Crystal record: MgSn2I3Br3 (P-31m)

This crystal was built from MgSn2Br6 (P-31m; itself a randomly generated crystal) by making a 2 + 2 superlattice of Br and I (0001) planes (on the ordered crystal's own axes).

Method
VASP relaxed the cell in LDA, with PBE PAW potentials (Mg, Br, Sn_d, I), a 450 eV cutoff, Gaussian smearing of 0.02 eV. That geometry also served for the hybrid HSE06@PBE (GPAW).

Computing times, on virtual CPUs of a shared server
Method | k-points | One run
LDA (VASP) | 3×3×2 | not given
HSE06@PBE (GPAW) | 2×2×1 | 1.8 min on 6 CPUs
One run is the wall time to compute the 18-atom cell from scratch, at fixed geometry with those k-points, plus any analysis of its bands, orbitals and charges, which differs between methods.

The HSE06@PBE k-mesh misses a band edge, which was reached by a step of 0.58 eV along the LDA bands. Spin-orbit coupling is left out of the properties listed below, though the crystal holds I. The formation energy's elemental references include the Br2 molecule and the I2 molecule.

Properties
Band gap (eV): LDA gives 1.35, HSE06@PBE gives 2.10
Formation energy (eV/atom): LDA gives −1.080
Volume per atom (Å³): LDA gives 32.82

In LDA the gap is indirect; the valence edge is mainly I p, Br p and Sn s.

Stability
At 0 K, the machine-learned potential PET-OMat-S+D3(BJ) finds no imaginary vibration in a supercell of 72 atoms.

Structure
The crystal is trigonal (P-31m). Its primitive cell in fractional coordinates:
a, b, c = 7.271, 7.271, 12.906 Å; α, β, γ = 90°, 90°, 120°
Mg 0 0 0.9773
Mg 0 0 0.5227
I 0.67 0.67 0.1012
I 0.33 0.33 0.3988
I 0.33 0 0.1012
I 0 0.67 0.3988
I 0.67 0 0.3988
I 0 0.33 0.1012
Br 0.6826 0.6826 0.6264
Br 0.3174 0.3174 0.8736
Br 0.3174 0 0.6264
Br 0 0.6826 0.8736
Br 0.6826 0 0.8736
Br 0 0.3174 0.6264
Sn 0.6667 0.3333 0.25
Sn 0.6667 0.3333 0.75
Sn 0.3333 0.6667 0.25
Sn 0.3333 0.6667 0.75